Relaxed point defects in CoPt7 (Fm-3m)

Each is one defect in a periodic cell, named by the atoms that it adds and removes. Nearby atoms may have rearranged, and its site needn't be the most stable one. Unless it was free, the lattice is the bulk crystal's, which may come from another functional.

One Co vacancy (Co5Pt42, net moment 21.2 μB), relaxed in r2SCAN:
47
Lattice="7.8212 3.9106 -3.9106 3.9106 -7.8212 -3.9106 -7.8212 3.9106 -3.9106" pbc="T T T"
Pt 1.965 0 -9.787
Pt -1.965 -1.965 -7.821
Pt 1.955 -1.956 -7.824
Pt 5.868 -1.956 -7.823
Co 0 -0.006 -7.827
Pt 3.91 -0.001 -7.836
Pt 1.953 1.955 -7.825
Pt 0 3.926 -7.821
Pt -1.964 -3.911 -5.875
Pt 1.953 -3.913 -5.866
Pt 5.866 -3.913 -5.867
Pt -3.911 -1.963 -5.874
Pt -0.002 -1.954 -5.864
Pt 3.911 -1.954 -5.865
Pt 7.823 -1.953 -5.865
Pt -1.953 -0.004 -5.866
Pt 1.955 0 -5.866
Pt 5.864 0.004 -5.866
Pt -3.913 1.953 -5.867
Pt 0 1.954 -5.867
Pt 3.913 1.954 -5.868
Pt -1.956 3.913 -5.865
Pt 1.957 3.913 -5.866
Pt 0.002 5.875 -5.875
Pt 1.964 -5.875 -3.911
Co 0 -3.911 -3.911
Pt 3.911 -3.926 -3.911
Pt -1.955 -1.955 -3.911
Pt 1.957 -1.955 -3.907
Pt 5.866 -1.955 -3.911
Co -3.911 0 -3.911
Pt 0 0.001 -3.895
Co 3.911 0.006 -3.904
Pt -5.874 1.964 -3.911
Pt -1.957 1.956 -3.909
Pt 1.956 1.956 -3.908
Pt 5.876 1.965 -3.91
Pt -3.926 3.911 -3.911
Co 0 3.911 -3.911
Pt 3.926 3.91 -3.91
Pt 1.955 -3.911 -1.955
Pt -3.911 1.955 -1.955
Pt 3.911 1.955 -1.955
Pt 0 -1.947 -1.947
Pt -1.947 0 -1.946
Pt 1.945 0 -1.945
Pt -0.002 1.947 -1.947
